Relaxed crystal structures

Sr4ZrTi3O12 (Pmmm), relaxed in r2SCANh:
{"group": "Pmmm", "cell": {"a": 3.977, "b": 5.586, "c": 11.177}, "sites": [["Sr", "1a", 0, 0, 0], ["Sr", "1c", 0, 0, 0.5], ["Sr", "2r", 0, 0.5, 0.2606], ["Zr", "1f", 0.5, 0.5, 0], ["Ti", "1h", 0.5, 0.5, 0.5], ["Ti", "2s", 0.5, 0, 0.2548], ["O", "1e", 0, 0.5, 0], ["O", "1g", 0, 0.5, 0.5], ["O", "2q", 0, 0, 0.2582], ["O", "4v", 0.5, 0.2393, 0.1314], ["O", "4v", 0.5, 0.2527, 0.3773]]}

Sr8ZrTi6TeO24 (P-1), relaxed in r2SCANh:
{"group": "P-1", "cell": {"a": 7.988, "b": 5.578, "c": 11.219, "alpha": 90.33, "beta": 90.01, "gamma": 89.75}, "sites": [["Te", "1a", 0, 0, 0], ["Zr", "1d", 0.5, 0, 0], ["Ti", "1b", 0, 0, 0.5], ["Ti", "1f", 0.5, 0, 0.5], ["Ti", "2i", -0.0193, 0.4981, 0.2578], ["Ti", "2i", 0.4922, 0.4984, 0.2518], ["Sr", "2i", 0.25, 0.5042, 0.0025], ["Sr", "2i", 0.2526, 0.5054, 0.4947], ["Sr", "2i", 0.2457, 1.0077, 0.2646], ["Sr", "2i", 0.2595, 1.006, 0.7358], ["O", "2i", 0.2534, 0.0267, 0.0396], ["O", "2i", 0.25, 0.008, 0.5103], ["O", "2i", 0.2613, 0.4846, 0.2387], ["O", "2i", 0.2448, 0.4814, 0.7208], ["O", "2i", 0.9641, 0.2244, 0.1519], ["O", "2i", -0.0125, 0.6975, 0.1169], ["O", "2i", 0.5436, 0.2596, 0.1306], ["O", "2i", 0.5239, 0.7384, 0.1302], ["O", "2i", 1.0119, 0.2682, 0.3893], ["O", "2i", 0.0202, 0.7715, 0.3671], ["O", "2i", 0.4945, 0.2457, 0.3764], ["O", "2i", 0.4836, 0.7516, 0.3771]]}

Sr8ZrTi6TeO24 (P1), relaxed in r2SCANh:
{"group": "P1", "cell": {"a": 7.962, "b": 5.581, "c": 11.304, "alpha": 89.69, "beta": 89.67, "gamma": 89.14}, "sites": [["Te", "1a", 0.0061, 0.0255, -0.0001], ["Zr", "1a", 0.5038, 0.0093, 0.0017], ["Ti", "1a", 0.0102, 0.0042, 0.5022], ["Ti", "1a", 0.5094, -0.0047, 0.4978], ["Ti", "1a", 0.0111, 0.5138, 0.2572], ["Ti", "1a", 0.0138, 0.5177, 0.7369], ["Ti", "1a", 0.5217, 0.4979, 0.2546], ["Ti", "1a", 0.5064, 0.4986, 0.7459], ["Sr", "1a", 0.259, 0.5143, 0.0072], ["Sr", "1a", 0.7541, 0.5062, 0.9959], ["Sr", "1a", 0.2586, 0.5041, 0.4959], ["Sr", "1a", 0.7503, 0.4878, 0.5035], ["Sr", "1a", 0.2582, 0.0108, 0.2659], ["Sr", "1a", 0.7477, 0.9937, 0.7367], ["Sr", "1a", 0.2615, 0.0122, 0.7364], ["Sr", "1a", 0.7572, -0.0054, 0.2616], ["O", "1a", 0.2611, 0.0641, 0.0452], ["O", "1a", 0.7579, 1.0207, 0.9665], ["O", "1a", 0.2448, -0.001, 0.5115], ["O", "1a", 0.7434, 0.9918, 0.4884], ["O", "1a", 0.2451, 0.4896, 0.2358], ["O", "1a", 0.7398, 0.4972, 0.7572], ["O", "1a", 0.2442, 0.4895, 0.7226], ["O", "1a", 0.7456, 0.503, 0.2831], ["O", "1a", 0.9611, 0.2233, 0.1344], ["O", "1a", 0.007, 0.784, 0.8214], ["O", "1a", 0.9604, 0.7046, 0.1293], ["O", "1a", 0.0228, 0.3061, 0.8947], ["O", "1a", 0.5442, 0.2732, 0.13], ["O", "1a", 0.4692, 0.7483, 0.8733], ["O", "1a", 0.524, 0.7518, 0.1337], ["O", "1a", 0.4737, 0.2653, 0.8684], ["O", "1a", 0.0083, 0.2523, 0.3839], ["O", "1a", 0.9858, 0.7033, 0.5963], ["O", "1a", 0.0192, 0.7628, 0.3638], ["O", "1a", 0.9812, 0.2063, 0.6323], ["O", "1a", 0.4843, 0.2455, 0.3759], ["O", "1a", 0.5058, 0.7593, 0.6264], ["O", "1a", 0.4809, 0.7511, 0.38], ["O", "1a", 0.5097, 0.2541, 0.6214]]}

Sr16Bi2Zr3Ti11O48 (P1), relaxed in r2SCANh:
{"group": "P1", "cell": {"a": 9.864, "b": 11.22, "c": 11.244, "alpha": 90.13, "beta": 90.19, "gamma": 55.12}, "sites": [["Bi", "1a", 0.0024, -0.0022, 0.501], ["Bi", "1a", -0.0024, 0.5031, -0.0008], ["Zr", "1a", 0.0005, 0.9987, 0.9984], ["Zr", "1a", 0.4986, 0.7501, 0.0002], ["Zr", "1a", 0.4975, 0.2505, 0.998], ["Ti", "1a", 0.0049, 0.493, 0.4986], ["Ti", "1a", 0.5064, 0.7417, 0.5011], ["Ti", "1a", 0.5019, 0.2458, 0.4987], ["Ti", "1a", 0.0137, 0.2419, 0.251], ["Ti", "1a", 0.0166, 0.7412, 0.2508], ["Ti", "1a", 0.0185, 0.2391, 0.7486], ["Ti", "1a", 0.0173, 0.74, 0.7431], ["Ti", "1a", 0.5209, 0.9896, 0.2554], ["Ti", "1a", 0.5187, 0.487, 0.2544], ["Ti", "1a", 0.5119, 0.989, 0.7499], ["Ti", "1a", 0.5109, 0.4942, 0.7492], ["Sr", "1a", 0.2569, 0.1232, 0.0022], ["Sr", "1a", 0.2547, 0.6282, 0.0005], ["Sr", "1a", 0.7508, 0.8715, 0.0036], ["Sr", "1a", 0.7503, 0.3682, 0.001], ["Sr", "1a", 0.2678, 0.1201, 0.4967], ["Sr", "1a", 0.265, 0.609, 0.4953], ["Sr", "1a", 0.7492, 0.8584, 0.5013], ["Sr", "1a", 0.7519, 0.3739, 0.5047], ["Sr", "1a", 0.2707, 0.8689, 0.2552], ["Sr", "1a", 0.255, 0.3751, 0.263], ["Sr", "1a", 0.2668, 0.8677, 0.7451], ["Sr", "1a", 0.2586, 0.3731, 0.7351], ["Sr", "1a", 0.7506, 0.619, 0.2625], ["Sr", "1a", 0.7483, 0.1199, 0.2501], ["Sr", "1a", 0.7584, 0.6149, 0.7344], ["Sr", "1a", 0.7431, 0.1167, 0.7443], ["O", "1a", 0.2491, 0.8817, 0.0306], ["O", "1a", 0.7463, 0.1288, 0.9708], ["O", "1a", 0.2456, 0.382, 0.0353], ["O", "1a", 0.7476, 0.6254, 0.9632], ["O", "1a", 0.2786, 0.8737, 0.5198], ["O", "1a", 0.7242, 0.1425, 0.4743], ["O", "1a", 0.2426, 0.382, 0.5095], ["O", "1a", 0.7519, 0.6242, 0.4878], ["O", "1a", 0.2398, 0.13, 0.2323], ["O", "1a", 0.2414, 0.6195, 0.2288], ["O", "1a", 0.2396, 0.1218, 0.7218], ["O", "1a", 0.2402, 0.6324, 0.7189], ["O", "1a", 0.7324, 0.8836, 0.7772], ["O", "1a", 0.7323, 0.3948, 0.7722], ["O", "1a", 0.7426, 0.8884, 0.2733], ["O", "1a", 0.7406, 0.3844, 0.275], ["O", "1a", 0.9678, 0.134, 0.1456], ["O", "1a", 0.9766, 0.8649, 0.1067], ["O", "1a", 0.0284, 0.8753, 0.8536], ["O", "1a", 0.019, 0.1437, 0.8905], ["O", "1a", 0.9529, 0.6366, 0.1413], ["O", "1a", 0.9674, 0.3748, 0.1112], ["O", "1a", 0.0319, 0.3788, 0.8525], ["O", "1a", 0.0225, 0.6373, 0.8901], ["O", "1a", 0.0155, 0.1544, 0.389], ["O", "1a", 0.025, 0.8772, 0.3361], ["O", "1a", 0.9443, 0.8757, 0.6248], ["O", "1a", 0.9505, 0.1498, 0.6536], ["O", "1a", 0.0102, 0.638, 0.387], ["O", "1a", 0.011, 0.3923, 0.3596], ["O", "1a", 0.9854, 0.3747, 0.61], ["O", "1a", 0.9842, 0.619, 0.6384], ["O", "1a", 0.5255, 0.8675, 0.1307], ["O", "1a", 0.5288, 0.3661, 0.1289], ["O", "1a", 0.5163, 0.6142, 0.1315], ["O", "1a", 0.5195, 0.1116, 0.128], ["O", "1a", 0.4622, 0.143, 0.867], ["O", "1a", 0.4599, 0.6426, 0.8697], ["O", "1a", 0.4669, 0.3979, 0.8688], ["O", "1a", 0.4638, 0.8993, 0.8718], ["O", "1a", 0.4937, 0.881, 0.375], ["O", "1a", 0.4747, 0.3904, 0.3739], ["O", "1a", 0.4811, 0.6366, 0.3772], ["O", "1a", 0.4723, 0.1413, 0.3742], ["O", "1a", 0.5072, 0.1234, 0.6218], ["O", "1a", 0.5178, 0.6179, 0.6236], ["O", "1a", 0.5101, 0.3716, 0.6233], ["O", "1a", 0.5269, 0.8633, 0.6274]]}

Sr16Au2Zr3Ti11O48 (P1), relaxed in r2SCANh:
{"group": "P1", "cell": {"a": 9.879, "b": 11.055, "c": 11.052, "alpha": 90.01, "beta": 90.09, "gamma": 55.8}, "sites": [["Au", "1a", 0.0006, -0.0007, 0.4995], ["Au", "1a", -0.0013, 0.5006, -0.0006], ["Zr", "1a", -0.0009, 1.0002, 0.9996], ["Zr", "1a", 0.501, 0.7496, -0.0003], ["Zr", "1a", 0.4971, 0.2507, 0.9993], ["Ti", "1a", 0.0004, 0.4991, 0.4997], ["Ti", "1a", 0.5104, 0.7448, 0.5], ["Ti", "1a", 0.4905, 0.2533, 0.4992], ["Ti", "1a", 0.0147, 0.2386, 0.2567], ["Ti", "1a", 0.0158, 0.7444, 0.2526], ["Ti", "1a", 0.0161, 0.238, 0.7462], ["Ti", "1a", 0.0161, 0.7446, 0.7418], ["Ti", "1a", 0.5184, 0.9921, 0.2542], ["Ti", "1a", 0.5176, 0.4907, 0.2544], ["Ti", "1a", 0.5177, 0.9908, 0.7452], ["Ti", "1a", 0.5167, 0.49, 0.7457], ["Sr", "1a", 0.2516, 0.125, 0.0012], ["Sr", "1a", 0.2524, 0.6223, 0], ["Sr", "1a", 0.7533, 0.8719, -0.001], ["Sr", "1a", 0.7528, 0.3738, -0.0001], ["Sr", "1a", 0.2589, 0.1186, 0.5032], ["Sr", "1a", 0.2597, 0.6193, 0.4962], ["Sr", "1a", 0.7529, 0.8716, 0.497], ["Sr", "1a", 0.751, 0.3757, 0.5032], ["Sr", "1a", 0.2658, 0.8676, 0.2614], ["Sr", "1a", 0.2486, 0.3729, 0.2575], ["Sr", "1a", 0.2635, 0.8659, 0.7381], ["Sr", "1a", 0.2487, 0.3777, 0.7414], ["Sr", "1a", 0.7573, 0.618, 0.2584], ["Sr", "1a", 0.7462, 0.128, 0.2609], ["Sr", "1a", 0.7573, 0.6216, 0.7414], ["Sr", "1a", 0.7446, 0.1256, 0.7393], ["O", "1a", 0.251, 0.8786, 0.0062], ["O", "1a", 0.7451, 0.1227, 0.9923], ["O", "1a", 0.2386, 0.384, 0.0051], ["O", "1a", 0.7577, 0.6176, 0.9939], ["O", "1a", 0.2933, 0.862, 0.5031], ["O", "1a", 0.7055, 0.1377, 0.4961], ["O", "1a", 0.2337, 0.3865, 0.502], ["O", "1a", 0.7609, 0.6155, 0.4969], ["O", "1a", 0.2376, 0.1219, 0.2486], ["O", "1a", 0.2395, 0.6311, 0.248], ["O", "1a", 0.2388, 0.1204, 0.7434], ["O", "1a", 0.2395, 0.6304, 0.7414], ["O", "1a", 0.7434, 0.8878, 0.7511], ["O", "1a", 0.7422, 0.375, 0.7513], ["O", "1a", 0.7434, 0.8894, 0.2557], ["O", "1a", 0.7428, 0.3761, 0.2577], ["O", "1a", 0.9839, 0.1182, 0.1503], ["O", "1a", 0.9951, 0.8494, 0.1069], ["O", "1a", 0.0048, 0.8883, 0.8472], ["O", "1a", -0.0032, 0.1545, 0.8922], ["O", "1a", 0.9896, 0.6063, 0.1483], ["O", "1a", 0.9959, 0.3547, 0.1041], ["O", "1a", 0.0056, 0.3961, 0.8501], ["O", "1a", -0.001, 0.6479, 0.8948], ["O", "1a", -0.0026, 0.1494, 0.3976], ["O", "1a", 0.0061, 0.8915, 0.3518], ["O", "1a", 0.9981, 0.8519, 0.6011], ["O", "1a", 0.9891, 0.1109, 0.6466], ["O", "1a", -0.0042, 0.6428, 0.3871], ["O", "1a", 0.0019, 0.388, 0.3587], ["O", "1a", 0.9965, 0.3606, 0.6116], ["O", "1a", 0.9902, 0.6154, 0.6399], ["O", "1a", 0.5061, 0.8967, 0.1109], ["O", "1a", 0.502, 0.3984, 0.1105], ["O", "1a", 0.503, 0.6388, 0.1497], ["O", "1a", 0.4912, 0.145, 0.1491], ["O", "1a", 0.4858, 0.1071, 0.8879], ["O", "1a", 0.4904, 0.6056, 0.8874], ["O", "1a", 0.489, 0.3647, 0.8495], ["O", "1a", 0.5008, 0.8584, 0.849], ["O", "1a", 0.5157, 0.8531, 0.3578], ["O", "1a", 0.4823, 0.3702, 0.359], ["O", "1a", 0.5034, 0.6069, 0.3911], ["O", "1a", 0.4741, 0.1213, 0.3887], ["O", "1a", 0.4793, 0.1476, 0.6404], ["O", "1a", 0.5126, 0.6322, 0.6402], ["O", "1a", 0.4914, 0.3948, 0.6083], ["O", "1a", 0.521, 0.8811, 0.6088]]}

Sr16Ag2Zr3Ti11O48 (P1), relaxed in r2SCANh:
{"group": "P1", "cell": {"a": 9.678, "b": 11.215, "c": 11.212, "alpha": 91.1, "beta": 90.79, "gamma": 54.48}, "sites": [["Ag", "1a", -0.0023, 0.0004, 0.4991], ["Ag", "1a", -0.0006, 0.4997, -0.001], ["Zr", "1a", -0.0008, 0.9997, 0.999], ["Zr", "1a", 0.5014, 0.7486, -0.0008], ["Zr", "1a", 0.497, 0.2495, 0.9992], ["Ti", "1a", 0.0026, 0.4979, 0.4993], ["Ti", "1a", 0.5115, 0.7422, 0.4988], ["Ti", "1a", 0.4916, 0.2532, 0.5], ["Ti", "1a", 0.006, 0.2434, 0.251], ["Ti", "1a", 0.004, 0.7406, 0.2471], ["Ti", "1a", 0.012, 0.2484, 0.7502], ["Ti", "1a", 0.0135, 0.7445, 0.7458], ["Ti", "1a", 0.5111, 0.9918, 0.2537], ["Ti", "1a", 0.5111, 0.4923, 0.2549], ["Ti", "1a", 0.5062, 0.9981, 0.746], ["Ti", "1a", 0.5056, 0.4979, 0.7457], ["Sr", "1a", 0.2473, 0.1307, 0.0024], ["Sr", "1a", 0.2495, 0.6223, -0.0007], ["Sr", "1a", 0.7564, 0.865, -0.0028], ["Sr", "1a", 0.7542, 0.3739, 0.0009], ["Sr", "1a", 0.2521, 0.1227, 0.4971], ["Sr", "1a", 0.2508, 0.6258, 0.4946], ["Sr", "1a", 0.7529, 0.8713, 0.5008], ["Sr", "1a", 0.7537, 0.3709, 0.5046], ["Sr", "1a", 0.2558, 0.8712, 0.2592], ["Sr", "1a", 0.2479, 0.3732, 0.2559], ["Sr", "1a", 0.2566, 0.8733, 0.7359], ["Sr", "1a", 0.2511, 0.3783, 0.7414], ["Sr", "1a", 0.7549, 0.6164, 0.2569], ["Sr", "1a", 0.7478, 0.1226, 0.2619], ["Sr", "1a", 0.759, 0.6211, 0.7431], ["Sr", "1a", 0.7477, 0.1249, 0.7403], ["O", "1a", 0.2517, 0.8986, 0.0264], ["O", "1a", 0.746, 0.1004, 0.9718], ["O", "1a", 0.2403, 0.3975, 0.0224], ["O", "1a", 0.7577, 0.6021, 0.9759], ["O", "1a", 0.2474, 0.8943, 0.5102], ["O", "1a", 0.7456, 0.1076, 0.488], ["O", "1a", 0.2486, 0.389, 0.5091], ["O", "1a", 0.7474, 0.6117, 0.4888], ["O", "1a", 0.2476, 0.1054, 0.2455], ["O", "1a", 0.2431, 0.6111, 0.2404], ["O", "1a", 0.2429, 0.1102, 0.7283], ["O", "1a", 0.2501, 0.6116, 0.7236], ["O", "1a", 0.7417, 0.8978, 0.7526], ["O", "1a", 0.7446, 0.3928, 0.7572], ["O", "1a", 0.7474, 0.8929, 0.27], ["O", "1a", 0.7428, 0.3898, 0.2748], ["O", "1a", 0.9558, 0.1357, 0.1425], ["O", "1a", 0.9988, 0.857, 0.1164], ["O", "1a", 0.0399, 0.8666, 0.8541], ["O", "1a", -0.0044, 0.1451, 0.8817], ["O", "1a", 0.9587, 0.6394, 0.1393], ["O", "1a", 0.9948, 0.3494, 0.1317], ["O", "1a", 0.0376, 0.3623, 0.8578], ["O", "1a", -0.0003, 0.6529, 0.8665], ["O", "1a", -0.0081, 0.1345, 0.3883], ["O", "1a", 0.0302, 0.8665, 0.3651], ["O", "1a", 1.0022, 0.8663, 0.6095], ["O", "1a", 0.9635, 0.1356, 0.6328], ["O", "1a", -0.0048, 0.6288, 0.3802], ["O", "1a", 0.0218, 0.3679, 0.3738], ["O", "1a", 0.9992, 0.3722, 0.6176], ["O", "1a", 0.9737, 0.6326, 0.6238], ["O", "1a", 0.5415, 0.8593, 0.1295], ["O", "1a", 0.5334, 0.3629, 0.1279], ["O", "1a", 0.5023, 0.6194, 0.1314], ["O", "1a", 0.4936, 0.1235, 0.1317], ["O", "1a", 0.4541, 0.141, 0.8681], ["O", "1a", 0.4617, 0.6377, 0.8702], ["O", "1a", 0.4939, 0.3804, 0.8668], ["O", "1a", 0.5016, 0.877, 0.8665], ["O", "1a", 0.5054, 0.8681, 0.3744], ["O", "1a", 0.4958, 0.3728, 0.3745], ["O", "1a", 0.472, 0.638, 0.3778], ["O", "1a", 0.4732, 0.1376, 0.3782], ["O", "1a", 0.4894, 0.1337, 0.6236], ["O", "1a", 0.4993, 0.6289, 0.6231], ["O", "1a", 0.5233, 0.3634, 0.6203], ["O", "1a", 0.5206, 0.8648, 0.6196]]}

Sr16Au2Zr3Ti11O48 (P1), relaxed in r2SCANh:
{"group": "P1", "cell": {"a": 9.721, "b": 11.223, "c": 11.211, "alpha": 91.51, "beta": 91.04, "gamma": 54.48}, "sites": [["Au", "1a", -0.003, 0.0021, 0.4984], ["Au", "1a", -0.0012, 0.501, -0.0024], ["Zr", "1a", -0.0007, 0.9988, 0.9994], ["Zr", "1a", 0.5013, 0.7487, -0.0011], ["Zr", "1a", 0.4964, 0.2499, 0.9997], ["Ti", "1a", 0.003, 0.4955, 0.5015], ["Ti", "1a", 0.5111, 0.742, 0.4993], ["Ti", "1a", 0.4914, 0.2527, 0.5006], ["Ti", "1a", 0.007, 0.2404, 0.2527], ["Ti", "1a", 0.0052, 0.7389, 0.2481], ["Ti", "1a", 0.0109, 0.2476, 0.7532], ["Ti", "1a", 0.0161, 0.7485, 0.7429], ["Ti", "1a", 0.5115, 0.991, 0.2539], ["Ti", "1a", 0.5122, 0.4913, 0.2561], ["Ti", "1a", 0.5077, 0.9969, 0.7467], ["Ti", "1a", 0.5055, 0.4975, 0.7464], ["Sr", "1a", 0.2478, 0.1311, 0.0055], ["Sr", "1a", 0.2521, 0.6206, 0.0014], ["Sr", "1a", 0.7561, 0.8659, -0.0023], ["Sr", "1a", 0.7507, 0.3758, 0.0015], ["Sr", "1a", 0.2553, 0.1217, 0.4978], ["Sr", "1a", 0.2514, 0.6247, 0.4932], ["Sr", "1a", 0.7514, 0.8698, 0.4994], ["Sr", "1a", 0.7523, 0.3724, 0.5063], ["Sr", "1a", 0.2578, 0.8709, 0.2568], ["Sr", "1a", 0.2485, 0.3729, 0.2568], ["Sr", "1a", 0.2615, 0.873, 0.7364], ["Sr", "1a", 0.2517, 0.3801, 0.741], ["Sr", "1a", 0.7555, 0.6142, 0.257], ["Sr", "1a", 0.7439, 0.1231, 0.2604], ["Sr", "1a", 0.7591, 0.6218, 0.7425], ["Sr", "1a", 0.7457, 0.1255, 0.7416], ["O", "1a", 0.251, 0.8983, 0.0228], ["O", "1a", 0.746, 0.1065, 0.9721], ["O", "1a", 0.2421, 0.3954, 0.0217], ["O", "1a", 0.7549, 0.6066, 0.9745], ["O", "1a", 0.246, 0.8924, 0.5098], ["O", "1a", 0.746, 0.1128, 0.4871], ["O", "1a", 0.2481, 0.3885, 0.5083], ["O", "1a", 0.7465, 0.6165, 0.4881], ["O", "1a", 0.2486, 0.1082, 0.2451], ["O", "1a", 0.2408, 0.6151, 0.2389], ["O", "1a", 0.2389, 0.1166, 0.7294], ["O", "1a", 0.2516, 0.6167, 0.7208], ["O", "1a", 0.7387, 0.899, 0.7507], ["O", "1a", 0.7441, 0.3928, 0.7572], ["O", "1a", 0.7477, 0.8911, 0.2669], ["O", "1a", 0.7409, 0.3878, 0.277], ["O", "1a", 0.9622, 0.1239, 0.1501], ["O", "1a", 0.9982, 0.8523, 0.1083], ["O", "1a", 0.0318, 0.8846, 0.8425], ["O", "1a", -0.0026, 0.1538, 0.8877], ["O", "1a", 0.9612, 0.6309, 0.1393], ["O", "1a", 0.9857, 0.3423, 0.1294], ["O", "1a", 0.0321, 0.376, 0.8539], ["O", "1a", 0.0038, 0.6684, 0.87], ["O", "1a", -0.0028, 0.1406, 0.3962], ["O", "1a", 0.0246, 0.8774, 0.3581], ["O", "1a", 0.9965, 0.863, 0.5995], ["O", "1a", 0.9658, 0.1308, 0.6375], ["O", "1a", -0.003, 0.6345, 0.38], ["O", "1a", 0.0191, 0.3748, 0.37], ["O", "1a", 0.9968, 0.3729, 0.6138], ["O", "1a", 0.9759, 0.6299, 0.6263], ["O", "1a", 0.5364, 0.8663, 0.1251], ["O", "1a", 0.5304, 0.3692, 0.1243], ["O", "1a", 0.5041, 0.6229, 0.1336], ["O", "1a", 0.4964, 0.1266, 0.1337], ["O", "1a", 0.4558, 0.139, 0.8697], ["O", "1a", 0.4618, 0.6358, 0.8716], ["O", "1a", 0.4914, 0.3802, 0.8627], ["O", "1a", 0.4997, 0.8759, 0.8619], ["O", "1a", 0.5044, 0.8686, 0.3706], ["O", "1a", 0.4906, 0.3748, 0.371], ["O", "1a", 0.472, 0.6377, 0.379], ["O", "1a", 0.4758, 0.1357, 0.3795], ["O", "1a", 0.4893, 0.1385, 0.6246], ["O", "1a", 0.5044, 0.6314, 0.6242], ["O", "1a", 0.5209, 0.3686, 0.6171], ["O", "1a", 0.5151, 0.8725, 0.6158]]}
